Relaxed structures from a DFT study of these cases:
- the reaction Ru* + Hhfac(g) → Ru(hfac)(g) + 0.5 H2(g) at the added Ru atom (originally bonded to 3 Ru) on Ru(0001) with an adatom
- the etch reaction Ru(s) + Hhfac(g) → Ru(hfac)(g) + 0.5 H2(g) of bulk Ru (P63/mmc)
- the reaction Ru(hfac)* → Ru(hfac)(g) at the added Ru atom (originally bonded to 3 Ru) on Ru(0001) with an adatom
- the reaction Ru* + Hhfac(g) → Ru(hfac)* + 0.5 H2(g) at the added Ru atom (originally bonded to 3 Ru) on Ru(0001) with an adatom
- the added Ru atom (originally bonded to 3 Ru) carrying 1 hfac on Ru(0001) with an adatom

They can include metastable forms and reference structures, such as a clean host or a free molecule. Learned potentials proposed many of the starting structures, and made any amorphous part.

A slab (C5F6HO2Ru76), relaxed in r2SCAN+rVV10 with the first 25 atoms held:
90
Lattice="13.485 0 0 6.7425 11.6784 0 0 0 25" pbc="T T F"
Ru 0 0 6
Ru 2.697 0 6
Ru 5.394 0 6
Ru 8.091 0 6
Ru 10.788 0 6
Ru 1.349 2.336 6
Ru 4.045 2.336 6
Ru 6.742 2.336 6
Ru 9.44 2.336 6
Ru 12.137 2.336 6
Ru 2.697 4.671 6
Ru 5.394 4.671 6
Ru 8.091 4.671 6
Ru 10.788 4.671 6
Ru 13.485 4.671 6
Ru 4.045 7.007 6
Ru 6.742 7.007 6
Ru 9.44 7.007 6
Ru 12.137 7.007 6
Ru 14.834 7.007 6
Ru 5.394 9.343 6
Ru 8.091 9.343 6
Ru 10.788 9.343 6
Ru 13.485 9.343 6
Ru 16.182 9.343 6
Ru 8.066 1.546 8.032
Ru 10.792 1.543 8.04
Ru 6.746 3.887 8.046
Ru 9.449 3.902 8.035
Ru 8.071 6.218 8.041
Ru 13.491 6.226 8.028
Ru 16.185 6.229 8.049
Ru 9.43 8.583 8.037
Ru 14.835 8.565 8.046
Ru 17.532 8.564 8.05
Ru 2.696 1.557 8.052
Ru 5.388 1.556 8.064
Ru 13.482 1.562 8.061
Ru 4.049 3.892 8.06
Ru 12.139 3.894 8.058
Ru 14.843 3.886 8.052
Ru 5.391 6.225 8.051
Ru 10.785 6.243 8.091
Ru 6.736 8.562 8.056
Ru 12.144 8.554 8.056
Ru 8.082 10.907 8.054
Ru 10.79 10.894 8.052
Ru 13.485 10.893 8.061
Ru 16.185 10.898 8.057
Ru 18.876 10.898 8.062
Ru 0.005 0 10.105
Ru 1.357 2.329 10.106
Ru 4.033 2.324 10.106
Ru 6.708 2.307 10.098
Ru 9.426 2.297 10.073
Ru 12.117 2.39 10.124
Ru 2.707 4.677 10.103
Ru 5.383 4.674 10.11
Ru 13.543 4.675 10.094
Ru 6.723 7.012 10.105
Ru 14.832 7.005 10.099
Ru 17.518 7.011 10.103
Ru 9.292 7.117 10.112
Ru 5.393 9.338 10.103
Ru 10.8 9.339 10.135
Ru 13.489 9.336 10.109
Ru 16.186 9.333 10.098
Ru 8.079 9.367 10.101
Ru 17.537 11.647 10.105
Ru 9.437 11.668 10.101
Ru 12.134 11.667 10.105
Ru 14.815 11.652 10.101
Ru 10.843 4.608 10.156
Ru 8.107 4.68 10.185
Ru 12.264 7.045 10.173
O 11.086 3.227 11.933
Ru 10.614 6.629 11.871
C 9.906 2.562 12.115
C 8.637 3.262 12.185
C 8.491 4.694 12.37
H 7.794 2.647 12.497
F 10.974 0.466 12.577
F 6.132 4.446 12.792
O 9.559 5.374 12.876
C 10.032 1.357 13.023
F 6.987 6.44 12.973
F 8.881 0.67 13.128
C 7.254 5.13 13.143
F 10.416 1.705 14.253
F 7.41 4.937 14.46

A slab (C5F6HO2Ru76), relaxed in r2SCAN+rVV10 with the first 25 atoms held:
90
Lattice="13.485 0 0 6.7425 11.6784 0 0 0 25" pbc="T T F"
Ru 0 0 6
Ru 2.697 0 6
Ru 5.394 0 6
Ru 8.091 0 6
Ru 10.788 0 6
Ru 1.349 2.336 6
Ru 4.045 2.336 6
Ru 6.742 2.336 6
Ru 9.44 2.336 6
Ru 12.137 2.336 6
Ru 2.697 4.671 6
Ru 5.394 4.671 6
Ru 8.091 4.671 6
Ru 10.788 4.671 6
Ru 13.485 4.671 6
Ru 4.045 7.007 6
Ru 6.742 7.007 6
Ru 9.44 7.007 6
Ru 12.137 7.007 6
Ru 14.834 7.007 6
Ru 5.394 9.343 6
Ru 8.091 9.343 6
Ru 10.788 9.343 6
Ru 13.485 9.343 6
Ru 16.182 9.343 6
Ru 2.696 1.558 8.049
Ru 13.482 1.557 8.048
Ru 12.139 3.883 8.044
Ru 10.789 6.229 8.048
Ru 16.179 6.229 8.049
Ru 9.431 8.573 8.044
Ru 14.831 8.564 8.048
Ru 8.088 10.899 8.048
Ru 13.484 10.898 8.049
Ru 18.877 10.899 8.049
Ru 5.394 1.558 8.056
Ru 8.09 1.558 8.053
Ru 10.787 1.556 8.052
Ru 4.046 3.894 8.056
Ru 6.739 3.892 8.066
Ru 9.433 3.882 8.054
Ru 14.833 3.893 8.058
Ru 5.392 6.228 8.053
Ru 8.078 6.229 8.053
Ru 13.489 6.235 8.052
Ru 6.74 8.565 8.052
Ru 12.142 8.565 8.052
Ru 17.53 8.565 8.051
Ru 10.787 10.901 8.058
Ru 16.182 10.9 8.051
Ru 4.035 2.329 10.102
Ru 6.737 2.314 10.108
Ru 9.454 2.314 10.1
Ru 12.144 2.333 10.104
Ru 14.829 2.332 10.103
Ru 10.804 4.555 10.128
Ru 5.372 4.678 10.109
Ru 13.503 4.66 10.112
Ru 16.177 4.674 10.104
Ru 6.731 7.03 10.099
Ru 14.838 7.003 10.106
Ru 17.525 7.012 10.104
Ru 9.347 7.079 10.128
Ru 13.484 9.348 10.106
Ru 16.187 9.346 10.1
Ru 18.873 9.344 10.1
Ru 8.093 9.35 10.103
Ru 10.788 9.364 10.111
Ru 9.434 11.676 10.103
Ru 12.137 11.673 10.104
Ru 14.835 11.67 10.104
Ru 17.529 11.672 10.1
Ru 20.223 11.676 10.102
Ru 8.074 4.661 10.153
Ru 12.236 7.065 10.161
Ru 10.725 6.192 11.829
O 8.441 4.873 12.286
F 6.797 2.671 12.936
F 5.714 4.559 12.934
C 8.027 4.633 13.45
C 6.699 3.87 13.551
O 10.627 6.133 13.831
C 8.661 4.996 14.642
C 9.862 5.688 14.741
F 6.305 3.646 14.802
H 8.181 4.717 15.566
C 10.413 5.999 16.14
F 11.627 5.453 16.288
F 10.533 7.323 16.302
F 9.63 5.534 17.123

A slab (C5F6HO2Ru76), relaxed in r2SCAN+rVV10 with the first 25 atoms held:
90
Lattice="13.485 0 0 6.7425 11.6784 0 0 0 25" pbc="T T F"
Ru 0 0 6
Ru 2.697 0 6
Ru 5.394 0 6
Ru 8.091 0 6
Ru 10.788 0 6
Ru 1.349 2.336 6
Ru 4.045 2.336 6
Ru 6.742 2.336 6
Ru 9.44 2.336 6
Ru 12.137 2.336 6
Ru 2.697 4.671 6
Ru 5.394 4.671 6
Ru 8.091 4.671 6
Ru 10.788 4.671 6
Ru 13.485 4.671 6
Ru 4.045 7.007 6
Ru 6.742 7.007 6
Ru 9.44 7.007 6
Ru 12.137 7.007 6
Ru 14.834 7.007 6
Ru 5.394 9.343 6
Ru 8.091 9.343 6
Ru 10.788 9.343 6
Ru 13.485 9.343 6
Ru 16.182 9.343 6
Ru 5.392 1.555 8.05
Ru 10.788 1.559 8.048
Ru 8.079 6.231 8.03
Ru 13.497 6.231 8.031
Ru 6.738 8.564 8.048
Ru 14.838 8.564 8.048
Ru 2.699 1.555 8.05
Ru 8.093 1.559 8.052
Ru 13.483 1.559 8.052
Ru 4.045 3.892 8.051
Ru 6.739 3.889 8.058
Ru 9.446 3.89 8.061
Ru 12.13 3.889 8.061
Ru 14.837 3.889 8.057
Ru 5.393 6.23 8.052
Ru 10.788 6.23 8.063
Ru 16.183 6.23 8.052
Ru 9.432 8.568 8.053
Ru 12.144 8.568 8.053
Ru 17.531 8.566 8.052
Ru 8.089 10.9 8.051
Ru 10.788 10.891 8.055
Ru 13.487 10.9 8.051
Ru 16.183 10.901 8.052
Ru 18.878 10.9 8.052
Ru 8.095 0.004 10.104
Ru 13.481 0.004 10.104
Ru 1.349 2.33 10.105
Ru 4.045 2.331 10.104
Ru 6.741 2.33 10.105
Ru 9.433 2.337 10.106
Ru 12.143 2.337 10.106
Ru 10.788 4.605 10.141
Ru 2.701 4.674 10.105
Ru 5.39 4.674 10.105
Ru 8.064 4.662 10.1
Ru 13.512 4.662 10.099
Ru 4.045 7.009 10.104
Ru 6.74 7.003 10.102
Ru 14.835 7.003 10.102
Ru 9.33 7.053 10.141
Ru 12.245 7.054 10.14
Ru 10.788 9.338 10.137
Ru 16.187 9.347 10.101
Ru 18.874 9.347 10.101
Ru 8.081 9.351 10.105
Ru 13.496 9.351 10.105
Ru 9.442 11.667 10.103
Ru 12.134 11.667 10.103
Ru 17.531 11.671 10.102
Ru 10.787 6.551 11.932
O 10.801 4.743 12.812
F 9.771 2.381 13.746
F 11.936 2.431 13.755
O 10.761 7.357 13.765
C 10.806 4.473 14.059
C 10.838 2.968 14.31
C 10.765 6.753 14.884
C 10.789 5.378 15.109
F 10.84 2.669 15.612
F 9.66 8.497 16.017
F 11.825 8.508 16.042
H 10.793 5.009 16.122
C 10.746 7.717 16.07
F 10.736 7.073 17.245

A slab (C5F6HO2Ru76), relaxed in r2SCAN+rVV10 with the first 25 atoms held:
90
Lattice="13.485 0 0 6.7425 11.6784 0 0 0 25" pbc="T T F"
Ru 0 0 6
Ru 2.697 0 6
Ru 5.394 0 6
Ru 8.091 0 6
Ru 10.788 0 6
Ru 1.349 2.336 6
Ru 4.045 2.336 6
Ru 6.742 2.336 6
Ru 9.44 2.336 6
Ru 12.137 2.336 6
Ru 2.697 4.671 6
Ru 5.394 4.671 6
Ru 8.091 4.671 6
Ru 10.788 4.671 6
Ru 13.485 4.671 6
Ru 4.045 7.007 6
Ru 6.742 7.007 6
Ru 9.44 7.007 6
Ru 12.137 7.007 6
Ru 14.834 7.007 6
Ru 5.394 9.343 6
Ru 8.091 9.343 6
Ru 10.788 9.343 6
Ru 13.485 9.343 6
Ru 16.182 9.343 6
Ru 8.091 1.548 8.042
Ru 10.785 1.547 8.045
Ru 2.7 1.556 8.047
Ru 9.433 3.89 8.046
Ru 12.157 3.874 8.039
Ru 5.39 6.229 8.049
Ru 8.074 6.237 8.042
Ru 13.484 6.233 8.048
Ru 9.433 8.569 8.049
Ru 14.832 8.563 8.048
Ru 8.089 10.897 8.047
Ru 5.391 1.552 8.063
Ru 13.489 1.553 8.059
Ru 4.049 3.893 8.056
Ru 6.732 3.89 8.05
Ru 14.838 3.889 8.055
Ru 10.793 6.246 8.065
Ru 16.179 6.229 8.051
Ru 6.737 8.567 8.052
Ru 12.142 8.556 8.061
Ru 17.532 8.564 8.052
Ru 10.789 10.891 8.052
Ru 13.49 10.9 8.057
Ru 16.183 10.904 8.053
Ru 18.875 10.901 8.059
Ru 1.354 2.328 10.105
Ru 4.044 2.328 10.107
Ru 6.711 2.318 10.094
Ru 12.186 2.311 10.093
Ru 10.845 4.547 10.081
Ru 2.698 4.674 10.103
Ru 5.372 4.674 10.106
Ru 8.038 4.659 10.137
Ru 13.528 4.662 10.098
Ru 6.726 7.032 10.103
Ru 14.829 7.002 10.107
Ru 17.516 7.011 10.102
Ru 9.332 7.071 10.134
Ru 8.099 9.339 10.103
Ru 13.49 9.348 10.108
Ru 16.186 9.343 10.1
Ru 10.79 9.353 10.127
Ru 18.872 9.352 10.101
Ru 6.745 11.669 10.104
Ru 9.44 11.665 10.1
Ru 12.132 11.662 10.105
Ru 14.84 11.672 10.111
Ru 17.527 11.661 10.109
Ru 9.447 2.368 10.153
Ru 12.24 7.057 10.199
Ru 10.645 6.24 11.884
C 9.581 3.296 12.149
O 10.689 4.182 12.087
C 8.277 4.001 12.316
H 7.437 3.335 12.503
C 8.162 5.251 12.983
F 11.033 1.67 13.114
F 5.783 4.858 13.074
F 6.474 6.919 13.053
C 9.867 2.32 13.281
O 9.059 6.097 13.268
F 8.893 1.397 13.386
C 6.774 5.678 13.485
F 9.942 2.954 14.47
F 6.754 5.697 14.818

A slab (C5F6HO2Ru76), relaxed in r2SCAN+rVV10 with the first 25 atoms held:
90
Lattice="13.485 0 0 6.7425 11.6784 0 0 0 25" pbc="T T F"
Ru 0 0 6
Ru 2.697 0 6
Ru 5.394 0 6
Ru 8.091 0 6
Ru 10.788 0 6
Ru 1.349 2.336 6
Ru 4.045 2.336 6
Ru 6.742 2.336 6
Ru 9.44 2.336 6
Ru 12.137 2.336 6
Ru 2.697 4.671 6
Ru 5.394 4.671 6
Ru 8.091 4.671 6
Ru 10.788 4.671 6
Ru 13.485 4.671 6
Ru 4.045 7.007 6
Ru 6.742 7.007 6
Ru 9.44 7.007 6
Ru 12.137 7.007 6
Ru 14.834 7.007 6
Ru 5.394 9.343 6
Ru 8.091 9.343 6
Ru 10.788 9.343 6
Ru 13.485 9.343 6
Ru 16.182 9.343 6
Ru 2.696 1.56 8.05
Ru 10.786 1.554 8.048
Ru 9.435 3.881 8.031
Ru 6.745 8.563 8.049
Ru 12.145 8.574 8.03
Ru 14.836 8.568 8.047
Ru 5.393 1.558 8.051
Ru 8.092 1.555 8.052
Ru 13.484 1.555 8.051
Ru 4.043 3.893 8.05
Ru 6.737 3.892 8.057
Ru 12.135 3.884 8.053
Ru 14.826 3.897 8.055
Ru 5.397 6.229 8.052
Ru 8.091 6.236 8.061
Ru 10.789 6.227 8.062
Ru 13.492 6.234 8.053
Ru 16.184 6.23 8.051
Ru 9.434 8.561 8.061
Ru 17.531 8.564 8.052
Ru 8.092 10.897 8.052
Ru 10.786 10.905 8.058
Ru 13.487 10.9 8.052
Ru 16.184 10.899 8.052
Ru 18.879 10.899 8.052
Ru 2.693 0.004 10.105
Ru 5.399 0.002 10.105
Ru 8.093 -0.001 10.104
Ru 4.041 2.338 10.104
Ru 6.743 2.331 10.105
Ru 9.436 2.337 10.103
Ru 12.138 2.323 10.105
Ru 14.825 2.344 10.103
Ru 10.773 4.555 10.141
Ru 5.388 4.674 10.104
Ru 8.07 4.653 10.099
Ru 13.481 4.674 10.137
Ru 16.171 4.675 10.103
Ru 4.051 7.008 10.104
Ru 6.741 7.001 10.106
Ru 9.382 7.04 10.141
Ru 14.847 7.012 10.105
Ru 12.231 7.079 10.141
Ru 8.095 9.348 10.106
Ru 13.483 9.347 10.102
Ru 16.188 9.345 10.101
Ru 18.873 9.347 10.101
Ru 10.793 9.371 10.1
Ru 6.745 11.673 10.104
Ru 17.532 11.672 10.101
Ru 11.072 6.072 11.932
O 9.509 6.975 12.819
O 11.789 5.689 13.763
F 6.946 7.207 13.773
F 8.031 9.082 13.76
C 9.281 7.11 14.068
C 7.979 7.864 14.324
C 11.266 5.982 14.884
C 10.07 6.66 15.114
F 7.728 8.019 15.627
F 12.233 4.163 16.018
F 13.329 6.031 16.025
C 12.103 5.495 16.066
H 9.75 6.836 16.128
F 11.55 5.815 17.244

A molecule (C5F6HO2Ru, net moment 1 μB), relaxed in r2SCAN+rVV10:
15
C5F6HO2Ru
Ru 2.612 0.348 1.056
O 0.923 0.454 1.937
C -0.153 0.255 1.256
C -1.401 0.373 2.111
F -2.522 0.168 1.407
F -1.38 -0.52 3.114
F -1.486 1.593 2.667
C -0.252 -0.036 -0.101
C 0.812 -0.167 -0.99
C 0.558 -0.486 -2.452
F 1.161 -1.634 -2.803
F 1.052 0.481 -3.244
F -0.748 -0.61 -2.727
O 2.068 -0.048 -0.73
H -1.244 -0.171 -0.502

A molecule (C5F6HO2Ru, net moment 3 μB), relaxed in r2SCAN+rVV10:
15
C5F6HO2Ru
Ru -2.134 -1.073 1.766
O -1.956 0.754 0.85
C -0.915 0.94 0.138
C -0.897 2.336 -0.49
F 0.188 2.562 -1.245
F -1.977 2.51 -1.268
F -0.93 3.277 0.466
C 0.153 0.077 -0.126
C 0.34 -1.228 0.337
C 1.602 -1.981 -0.094
F 2.322 -2.339 0.981
F 2.401 -1.26 -0.895
F 1.273 -3.103 -0.752
O -0.398 -1.938 1.097
H 0.928 0.467 -0.766
